Relaxed structures: Im-3m Nb(100) on Cmce KO(010)

4 cells of Nb(100) on 1 of KO(010), with [010] along [001]; the film is strained by +1.1% and −2.5% in the plane and +1.0% along its normal. The learned potential PET-MAD placed the film on the substrate, for up to three pairs of terminations. DFT then relaxed up to 6 Å on each side of the interface, with the rest of the substrate held and the rest of the film rigid, and the same atoms of each slab alone.

The interface (K24Nb28O24), relaxed in r2SCAN+rVV10:
76
Lattice="6.4235 0 0 0 6.6636 0 0 0 44.8" pbc="T T F"
K 4.815 1.672 6.818
K 4.81 5.008 6.819
O 0.306 0.004 7.179
O 2.901 3.335 7.175
O 5.886 0.002 8.44
O 3.747 3.333 8.438
K 1.603 1.67 8.777
K 1.606 5.006 8.776
K 4.811 1.672 10.192
K 4.819 5.002 10.191
O 2.767 0 10.601
O 0.442 3.333 10.599
O 3.655 0 11.823
O 5.98 3.332 11.823
K 1.606 1.666 12.31
K 1.606 4.998 12.31
K 4.818 1.666 13.564
K 4.818 4.998 13.564
O 0.443 0 14.051
O 2.768 3.332 14.051
O 5.98 0 15.278
O 3.655 3.332 15.278
K 1.606 1.666 15.765
K 1.606 4.998 15.765
K 4.818 1.666 17.02
K 4.818 4.998 17.02
O 2.768 0 17.507
O 0.443 3.332 17.507
O 3.655 0 18.734
O 5.98 3.332 18.734
K 1.606 1.666 19.221
K 1.606 4.998 19.221
K 4.818 1.666 20.475
K 4.818 4.998 20.475
O 0.443 0 20.962
O 2.768 3.332 20.962
O 3.646 3.326 22.184
O 5.996 6.66 22.205
K 1.577 1.717 22.518
K 1.605 4.971 22.514
O 0.324 3.362 23.901
K 4.783 4.922 24.026
K 4.835 1.723 24.151
K 1.036 5.021 25.645
K 1.19 1.852 25.689
O 3.059 0.004 25.853
O 5.715 0.158 26.734
O 5.601 3.407 26.911
Nb 3.881 0.001 27.524
Nb 4.076 3.546 28.092
Nb 0.439 0.102 28.371
Nb 0.512 3.422 28.518
Nb 2.369 1.725 29.721
Nb 2.317 5.125 29.784
Nb 5.449 1.746 29.931
Nb 5.462 5.12 29.94
Nb 0.743 0.087 31.509
Nb 3.899 0.09 31.506
Nb 0.745 3.416 31.543
Nb 3.898 3.421 31.495
Nb 2.328 1.75 33.156
Nb 5.54 1.75 33.156
Nb 2.328 5.081 33.156
Nb 5.54 5.081 33.156
Nb 0.723 0.084 34.829
Nb 3.934 0.084 34.829
Nb 0.723 3.416 34.829
Nb 3.934 3.416 34.829
Nb 2.327 1.747 36.497
Nb 5.539 1.747 36.497
Nb 2.327 5.079 36.497
Nb 5.539 5.079 36.497
Nb 0.72 0.077 37.988
Nb 3.931 0.077 37.988
Nb 0.72 3.409 37.988
Nb 3.931 3.409 37.988

The strained slab of Im-3m Nb(100) alone (Nb28), relaxed in r2SCAN+rVV10:
28
Lattice="6.4235 0 0 0 6.6636 0 0 0 23.04" pbc="T T F"
Nb 0.631 0.078 6.705
Nb 3.843 0.078 6.705
Nb 0.631 3.41 6.705
Nb 3.843 3.41 6.705
Nb 2.237 1.746 8.178
Nb 5.449 1.746 8.178
Nb 2.237 5.078 8.178
Nb 5.449 5.078 8.178
Nb 0.632 0.082 9.832
Nb 3.844 0.082 9.832
Nb 0.632 3.413 9.832
Nb 3.844 3.413 9.832
Nb 2.239 1.748 11.517
Nb 5.451 1.748 11.517
Nb 2.239 5.08 11.517
Nb 5.451 5.08 11.517
Nb 0.633 0.083 13.191
Nb 3.845 0.083 13.191
Nb 0.633 3.414 13.191
Nb 3.845 3.414 13.191
Nb 2.237 1.746 14.859
Nb 5.449 1.746 14.859
Nb 2.237 5.077 14.859
Nb 5.449 5.077 14.859
Nb 0.63 0.075 16.349
Nb 3.842 0.075 16.349
Nb 0.63 3.407 16.349
Nb 3.842 3.407 16.349
